Relaxed surfaces of Th5Sb8La2CsLi (P3m1)

Miller indices refer to the conventional cell with roughly a = 4.6 Å, c = 32.1 Å. A slab's termination, or an adsorbate's site, needn't be the most stable one. Unless it was free, the lattice is the bulk crystal's, which may come from another functional.

A (0001) slab (1 Cs, 2 La, 1 Li, 8 Sb and 5 Th atoms), relaxed in r2SCAN+rVV10 with the first 11 atoms held:
17
Lattice="4.5506 0 0 -2.2753 3.9409 0 0 0 45.2003" pbc="T T F"
Th 2.275 1.314 14.157
Sb 0 0 15.983
La 0 2.627 17.89
Sb 2.275 1.314 19.796
Th 0 0 21.608
Sb 0 2.627 23.415
La 2.275 1.314 25.328
Sb 0 0 27.226
Th 0 2.627 29.024
Sb 2.275 1.314 30.861
Th 0 0 32.742
Li 0 2.627 7.88
Sb 2.275 1.314 8.712
Th 0 0 10.522
Sb 0 2.627 12.343
Sb 0 2.627 34.47
Cs 2.275 1.314 36.977

A (01-13) slab (6 Cs, 12 La, 6 Li, 48 Sb and 30 Th atoms), relaxed in r2SCAN+rVV10 with the first 38 atoms held:
102
Lattice="9.1012 0 0 -2.2753 34.3562 0 0 0 27.4807" pbc="T T F"
La 2.275 5.741 11.89
La 6.826 5.741 11.89
Th 2.275 28.252 12.034
Th 6.826 28.252 12.034
Sb 0 7.975 12.471
Sb 4.551 7.975 12.471
Sb 0 30.419 12.639
Sb 4.551 30.419 12.639
Li 0 22.198 12.854
Li 4.551 22.198 12.854
Th 2.275 10.115 13.085
Th 6.826 10.115 13.085
La 2.275 32.662 13.216
La 6.826 32.662 13.216
Sb 0 12.292 13.687
Sb 4.551 12.292 13.687
Sb 2.275 0.547 13.794
Sb 6.826 0.547 13.794
Sb 2.275 23.124 13.914
Sb 6.826 23.124 13.914
Th 2.275 14.51 14.273
Th 6.826 14.51 14.273
Th 0 2.7 14.404
Th 4.551 2.7 14.404
Th 0 25.35 14.497
Th 4.551 25.35 14.497
Sb 0 16.571 14.917
Sb 4.551 16.571 14.917
Sb 2.275 4.849 15.015
Sb 6.826 4.849 15.015
Sb 2.275 27.478 15.116
Sb 6.826 27.478 15.116
Cs 2.275 19.422 15.271
Cs 6.826 19.422 15.271
La 0 7.097 15.59
La 4.551 7.097 15.59
Th 0 29.608 15.735
Th 4.551 29.608 15.735
La 0 4.793 8.414
Sb 2.264 6.771 8.704
Sb 6.836 6.769 8.707
Th 0.007 26.965 8.72
Th 4.543 26.965 8.72
Li 2.275 21.307 8.801
Li 6.826 21.307 8.801
Sb 2.275 29.089 8.82
Sb 6.826 29.079 8.815
Th 4.55 8.76 9.542
Th 0 8.827 9.579
La -0.007 31.286 9.627
La 4.558 31.286 9.626
Sb 2.292 10.975 9.846
Sb 6.809 10.973 9.842
Sb 0 22.049 9.947
Sb 4.551 22.048 9.948
Sb 2.275 33.586 9.96
Sb 6.826 33.615 9.951
Th 2.304 1.269 10.849
Th 6.797 1.268 10.849
Th 0.001 13.023 10.76
Th 4.549 13.027 10.758
Th 2.276 24.076 10.86
Th 6.826 24.073 10.864
Sb 2.273 15.122 11.121
Sb 6.829 15.119 11.125
Sb 4.551 3.458 11.229
Sb -0.001 3.479 11.253
Cs 0 18.018 11.305
Cs 4.551 18.015 11.305
Sb -0.001 26.134 11.572
Sb 4.551 26.135 11.572
Sb 2.275 9.349 16.283
Sb 6.826 9.343 16.262
Sb 2.277 31.754 16.36
Sb 6.825 31.755 16.354
Th 0.039 11.538 16.599
Th 4.511 11.539 16.599
Li 2.275 23.418 16.611
Li 6.826 23.417 16.612
La -0.003 33.969 16.804
La 4.554 33.972 16.801
Sb 2.275 13.621 17.48
Sb 6.826 13.592 17.482
Sb 0.02 1.806 17.592
Sb 4.533 1.809 17.564
Sb 0 24.393 17.672
Sb 4.551 24.393 17.672
Th 6.832 3.938 17.897
Th 2.271 4.007 17.933
Th -0.006 15.962 17.907
Th 4.557 15.961 17.907
Th 2.275 26.658 18.095
Th 6.826 26.657 18.095
Sb 2.275 17.836 18.749
Sb 6.826 17.85 18.747
Sb 0 28.625 18.674
Sb 4.551 28.624 18.675
Sb -0.014 6.011 18.76
Sb 4.565 6.001 18.768
La 6.822 7.974 19.082
Cs 0.004 20.663 19.652
Cs 4.546 20.663 19.652

A (01-13) slab (6 Cs, 12 La, 6 Li, 48 Sb and 30 Th atoms), relaxed in r2SCAN+rVV10 with the first 38 atoms held:
102
Lattice="9.1012 0 0 -2.2753 34.3562 0 0 0 27.4807" pbc="T T F"
La 2.275 3.029 11.746
La 6.826 3.029 11.746
Th 2.275 25.54 11.89
Th 6.826 25.54 11.89
Sb 0 5.263 12.327
Sb 4.551 5.263 12.327
Sb 0 27.707 12.495
Sb 4.551 27.707 12.495
Li 0 19.485 12.71
Li 4.551 19.485 12.71
Th 2.275 7.403 12.941
Th 6.826 7.403 12.941
La 2.275 29.949 13.072
La 6.826 29.949 13.072
Sb 0 9.58 13.543
Sb 4.551 9.58 13.543
Sb 0 32.191 13.65
Sb 4.551 32.191 13.65
Sb 2.275 20.412 13.77
Sb 6.826 20.412 13.77
Th 2.275 11.798 14.129
Th 6.826 11.798 14.129
Th -2.275 34.344 14.26
Th 2.275 34.344 14.26
Th 0 22.638 14.353
Th 4.551 22.638 14.353
Sb 0 13.858 14.773
Sb 4.551 13.858 14.773
Sb 2.275 2.137 14.871
Sb 6.826 2.137 14.871
Sb 2.275 24.765 14.972
Sb 6.826 24.765 14.972
Cs 2.275 16.71 15.127
Cs 6.826 16.71 15.127
La 0 4.385 15.446
La 4.551 4.385 15.446
Th 0 26.896 15.59
Th 4.551 26.896 15.59
Th -0.007 24.593 8.574
Sb 2.275 4.033 8.718
Sb 6.826 4.032 8.718
Li 2.283 18.54 8.756
Li 6.818 18.543 8.755
Sb 2.265 26.463 8.776
Sb 6.823 26.462 8.777
Th 0 5.941 9.328
Th 4.551 5.941 9.328
La 4.55 28.633 9.498
La -0.007 28.704 9.522
Sb 2.276 8.247 9.744
Sb 6.825 8.247 9.744
Sb 0.001 19.35 9.814
Sb 6.812 30.947 9.84
Sb 4.549 19.287 9.891
Sb 2.285 30.941 9.865
Th 0 10.306 10.594
Th 4.55 10.308 10.594
Th -0.003 32.992 10.722
Th 4.551 32.992 10.721
Th 2.291 21.33 10.841
Th 6.81 21.33 10.842
Sb 2.274 12.402 10.993
Sb 6.827 12.402 10.993
Sb 0 0.766 11.125
Sb 4.549 0.765 11.12
Cs 0 15.294 11.167
Cs 4.551 15.288 11.179
Sb 4.55 23.458 11.17
Sb -0.001 23.411 11.342
Sb 2.275 6.634 15.983
Sb 6.826 6.634 15.983
Sb 6.827 29.137 16.173
Sb 2.278 29.059 16.271
Li 2.275 20.669 16.466
Li 6.846 20.677 16.458
Th 0 8.816 16.55
Th 4.551 8.813 16.553
La 0.045 31.391 16.671
La 4.506 31.395 16.671
Sb 2.276 10.9 17.347
Sb 6.826 10.9 17.347
Sb 4.567 21.63 17.532
Sb 6.826 33.528 17.49
Sb 2.275 33.561 17.487
Sb 0.007 21.643 17.563
Th 2.264 1.371 17.805
Th 6.838 1.372 17.806
Th 0 13.249 17.761
Th 4.55 13.249 17.761
Th 6.836 23.864 17.831
Th 2.297 23.828 17.853
Sb 2.275 15.132 18.607
Sb 6.826 15.13 18.609
Sb 4.551 3.444 18.687
Sb 0 3.456 18.692
Sb 0.116 25.87 18.769
Sb 4.482 25.88 18.766
Th 6.86 27.649 18.813
La 2.282 5.642 18.884
La 6.82 5.642 18.884
Cs -0.001 17.92 19.537
Cs 4.553 17.921 19.532

A (01-13) slab (3 Cs, 6 La, 3 Li, 24 Sb and 15 Th atoms), relaxed in r2SCAN+rVV10 with the first 19 atoms held:
51
Lattice="4.5506 0 0 -2.2753 34.3562 0 0 0 27.3366" pbc="T T F"
La 2.275 3.029 11.746
Th 2.275 25.54 11.89
Sb 0 5.263 12.327
Sb 0 27.707 12.495
Li 0 19.485 12.71
Th 2.275 7.403 12.941
La 2.275 29.949 13.072
Sb 0 9.58 13.543
Sb 0 32.191 13.65
Sb 2.275 20.412 13.77
Th 2.275 11.798 14.129
Th 2.275 34.344 14.26
Th 0 22.638 14.353
Sb 0 13.858 14.773
Sb 2.275 2.137 14.871
Sb 2.275 24.765 14.972
Cs 2.275 16.71 15.127
La 0 4.385 15.446
Th 0 26.896 15.59
Li 2.275 18.606 8.642
Th 0 24.252 8.574
Sb 2.275 4.033 8.72
Sb 2.275 26.374 8.679
Th 0 5.942 9.33
La 0 28.586 9.483
Sb 2.275 8.249 9.745
Sb 0 19.336 9.803
Sb 2.275 30.889 9.843
Th 0 10.311 10.595
Th 2.275 21.363 10.718
Th 0 32.947 10.697
Sb 2.275 12.405 10.994
Sb 0 0.735 11.119
Cs 0 15.307 11.164
Sb 0 23.423 11.427
Sb 2.275 6.634 15.985
Sb 2.275 29.065 16.221
Li 2.275 20.705 16.467
Th 0 8.814 16.552
La 0 31.303 16.682
Sb 2.275 10.9 17.344
Sb 0 21.68 17.529
Sb 2.275 33.518 17.458
Th 2.275 1.344 17.8
Th 0 13.257 17.764
Th 2.275 23.945 17.95
Sb 0 25.912 18.53
Sb 2.275 15.135 18.606
Sb 0 3.426 18.68
La 2.275 5.62 18.88
Cs 0 17.961 19.504

A (11-21) slab (5 Cs, 10 La, 5 Li, 40 Sb and 25 Th atoms), relaxed in r2SCAN+rVV10 with the first 32 atoms held:
85
Lattice="7.8818 0 0 3.9409 32.338 0 0 0 27.4864" pbc="T T F"
La 5.255 3.378 11.665
Sb 7.882 5.271 11.799
Th 2.627 7.065 11.926
Sb 5.255 8.897 12.055
Th 7.882 10.773 12.187
Sb 2.627 12.482 12.308
Cs 5.255 15.031 12.487
Li 2.627 18.46 12.729
Sb 5.255 18.964 12.765
Th 7.882 20.849 12.898
Sb 10.509 22.629 13.023
Th 5.255 24.412 13.149
Sb 7.882 26.234 13.278
La 10.509 28.136 13.412
Sb 5.255 30.038 13.546
Th 7.882 31.845 13.673
Sb 6.568 1.31 13.801
La 1.314 3.218 13.935
Sb 3.941 5.111 14.069
Th 6.568 6.905 14.195
Sb 1.314 8.737 14.324
Th 3.941 10.613 14.457
Sb 6.568 12.322 14.577
Cs 9.195 14.871 14.757
Li 6.568 18.3 14.999
Sb 9.195 18.804 15.034
Th 3.941 20.689 15.167
Sb 6.568 22.469 15.293
Th 9.195 24.252 15.419
Sb 3.941 26.074 15.547
La 6.568 27.976 15.681
Sb 9.195 29.878 15.816
Sb 5.546 19.74 8.078
Li 3.185 18.622 8.341
Sb 10.636 23.048 8.415
Sb 7.9 26.563 8.65
Th 8.095 21.25 8.733
Th 5.362 24.749 8.94
Sb 5.328 30.429 8.944
La 10.537 28.472 9.041
Sb 6.51 1.598 9.202
Cs 9.145 14.732 9.388
Sb 3.948 5.468 9.471
Th 7.888 32.161 9.458
La 1.31 3.511 9.576
Sb 1.224 8.968 9.752
Th 6.496 7.205 9.908
Sb 6.328 12.354 9.904
Th 3.817 10.742 10.158
Li 6.566 18.579 10.345
Sb 9.306 18.986 10.427
Th 4.035 21.032 10.582
Th 9.218 24.648 10.822
Sb 6.628 22.816 10.863
Sb 3.958 26.454 11.036
La 6.593 28.317 11.101
Sb 9.233 30.167 11.312
Th 3.949 32.018 11.349
Sb 2.608 1.517 11.588
Sb 2.585 1.194 16.041
Th 3.931 31.68 16
La 5.226 3.045 16.266
Sb 5.177 8.511 16.309
Sb 7.786 4.96 16.428
Th 2.569 6.664 16.498
Th 7.784 10.306 16.765
Sb 2.433 12.239 17.02
Li 3.028 18.023 17.045
Th 7.992 20.618 17.168
Sb 5.487 18.855 17.437
Th 5.311 24.139 17.427
Sb 10.582 22.334 17.649
La 10.502 27.822 17.767
Cs 5.704 14.117 17.914
Sb 7.873 25.876 17.866
Th 7.844 31.562 17.928
Sb 5.302 29.749 18.15
La 1.267 2.892 18.31
Sb 6.488 0.918 18.418
Th 6.301 6.829 18.53
Th 3.655 9.865 18.47
Sb 3.903 4.804 18.709
Sb 1.203 8.164 19.006
Sb 6.311 10.429 19.726
Cs 1.533 11.282 21.346

A (11-23) slab (5 Cs, 10 La, 5 Li, 40 Sb and 25 Th atoms), relaxed in r2SCAN+rVV10 with the first 32 atoms held:
85
Lattice="7.8818 0 0 3.9409 32.9721 0 0 0 27.371" pbc="T T F"
La 1.314 2.214 11.738
Th 9.195 23.786 11.651
Cs 5.255 14.114 11.93
Sb 3.941 25.573 12.029
Sb 3.941 4.07 12.131
La 6.568 27.438 12.424
Th 6.568 5.83 12.503
Li 2.627 17.477 12.642
Sb 5.255 17.971 12.747
Sb 9.195 29.303 12.819
Sb 1.314 7.627 12.883
Th 7.882 19.82 13.138
Th 3.941 31.075 13.194
Th 3.941 9.467 13.273
Sb 2.627 21.566 13.507
Sb 6.568 11.143 13.627
Sb 6.568 32.844 13.568
Th 5.255 23.315 13.877
La 5.255 1.743 13.964
Cs 9.195 13.643 14.156
Sb 7.882 25.102 14.255
Sb 7.882 3.599 14.357
Th 2.627 5.359 14.729
La 10.509 26.967 14.65
Li 6.568 17.006 14.868
Sb 9.195 17.5 14.973
Sb 5.255 28.832 15.045
Sb 5.255 7.156 15.109
Th 3.941 19.349 15.364
Th 7.882 30.604 15.42
Th 7.882 8.996 15.499
Sb 6.568 21.095 15.733
Sb 5.486 19.357 8.213
Li 3.102 18.26 8.276
Sb 9.435 30.375 8.418
Sb 1.459 8.52 8.505
Cs 9.314 14.204 8.691
Sb 6.361 11.992 8.996
Sb 10.557 22.56 8.987
Th 4.053 31.946 9.036
Sb 2.621 0.812 9.074
Th 3.923 10.227 9.085
Th 8.036 20.745 9.063
La 5.231 2.647 9.688
Th 5.287 24.153 9.726
Sb 7.788 25.937 9.764
Sb 7.791 4.51 9.898
La 10.318 27.943 10.208
Li 6.531 17.873 10.284
Th 2.405 6.315 10.372
Sb 9.269 18.283 10.438
Sb 5.256 29.666 10.565
Sb 5.2 7.971 10.665
Th 7.786 9.995 10.867
Th 3.987 20.279 10.869
Th 7.874 31.518 10.857
Sb 6.548 0.358 11.362
Sb 2.557 11.641 11.397
Sb 6.58 22.011 11.392
Sb 10.491 32.388 15.766
Sb 2.656 10.608 16.002
La 1.287 1.248 16.247
Th 9.17 22.857 16.187
Sb 3.933 24.705 16.442
Sb 3.94 3.059 16.49
La 6.647 26.506 16.784
Th 6.546 4.857 16.896
Cs 5.553 12.963 16.867
Li 2.921 16.602 17.009
Th 7.935 18.979 17.328
Sb 1.147 6.733 17.405
Sb 5.45 17.19 17.352
Sb 9.238 28.435 17.408
Th 4.013 30.211 17.406
Th 3.943 8.215 17.533
Th 5.168 22.441 18.017
Sb 2.634 20.593 18.071
Sb 6.55 31.849 18.095
La 5.208 0.819 18.208
Sb 6.435 9.656 18.324
Th 2.473 4.426 18.742
Sb 7.681 24.169 18.79
La 10.237 25.894 18.829
Sb 7.778 2.777 18.911
Cs 1.689 10.536 19.824

A (11-22) slab (5 Cs, 10 La, 5 Li, 40 Sb and 25 Th atoms), relaxed in r2SCAN+rVV10 with the first 30 atoms held:
85
Lattice="7.8818 0 0 0 32.5772 0 0 0 27.557" pbc="T T F"
Sb 0 4.914 11.925
Th 3.941 20.696 11.854
Sb 6.568 22.463 12.103
Th 2.627 6.695 12.177
Sb 5.255 8.514 12.433
Th 1.314 24.233 12.353
Sb 3.941 26.042 12.608
Th 0 10.376 12.696
Sb 2.627 12.073 12.935
La 6.568 27.93 12.874
Sb 1.314 29.817 13.141
Cs 5.255 14.603 13.292
Th 3.941 31.611 13.394
Sb 6.568 0.824 13.646
Li 2.627 18.007 13.772
Sb 5.255 18.507 13.843
La 1.314 2.718 13.913
Th 0 20.378 14.107
Sb 3.941 4.597 14.178
Th 6.568 6.377 14.43
Sb 2.627 22.145 14.356
Th 5.255 23.915 14.606
Sb 1.314 8.196 14.686
Th 3.941 10.059 14.949
Sb 0 25.724 14.861
La 2.627 27.612 15.127
Sb 6.568 11.755 15.188
Sb 5.255 29.499 15.394
Cs 1.314 14.285 15.545
Th 0 31.293 15.647
Cs 5.197 14.957 7.946
Sb 2.515 12.121 8.046
Th 7.791 10.715 8.489
La 6.801 28.684 8.64
Sb 1.478 30.449 8.585
Sb 6.545 1.418 9.038
Li 2.906 18.874 9.238
Sb 5.475 19.251 9.228
Th 4.016 32.201 9.229
La 1.283 3.327 9.591
Sb 3.881 5.27 9.584
Sb 2.628 22.753 9.745
Th 0.043 20.962 9.912
Th 6.4 6.989 10.103
Sb 1.26 8.66 10.169
Sb 7.852 26.269 10.238
Th 5.175 24.502 10.334
Th 3.81 10.611 10.455
Sb 6.472 12.425 10.561
Cs 1.481 14.801 10.597
La 2.548 28.247 10.697
Sb 5.258 30.053 10.951
Th 7.868 31.938 11.092
Sb 2.605 1.174 11.427
Li 6.552 18.22 11.48
Sb 1.374 18.715 11.528
La 5.254 3.048 11.601
Sb 2.591 0.562 15.871
Li 6.599 17.59 16.007
Sb 1.371 18.147 16.07
La 5.241 2.378 16.191
Sb 7.876 4.242 16.404
Th 4.001 19.937 16.415
Sb 6.57 21.846 16.524
Th 2.607 6.057 16.785
Sb 5.199 7.964 16.949
Th 1.319 23.649 16.959
Th 0.135 9.667 17.1
Sb 3.943 25.508 17.127
Sb 2.578 11.387 17.419
La 6.765 27.265 17.365
Th 3.957 31.059 17.612
Sb 1.445 29.289 17.674
Sb 6.539 0.126 18.195
Th 0.095 19.791 18.243
La 1.255 2.083 18.255
Sb 5.519 17.905 18.441
Cs 5.316 13.716 18.465
Th 6.39 5.778 18.601
Sb 3.885 3.922 18.751
Th 5.226 23.368 18.776
Sb 2.642 21.516 18.981
Sb 1.011 7.417 19.102
Sb 7.711 24.984 19.34
Li 4.176 19.577 19.945
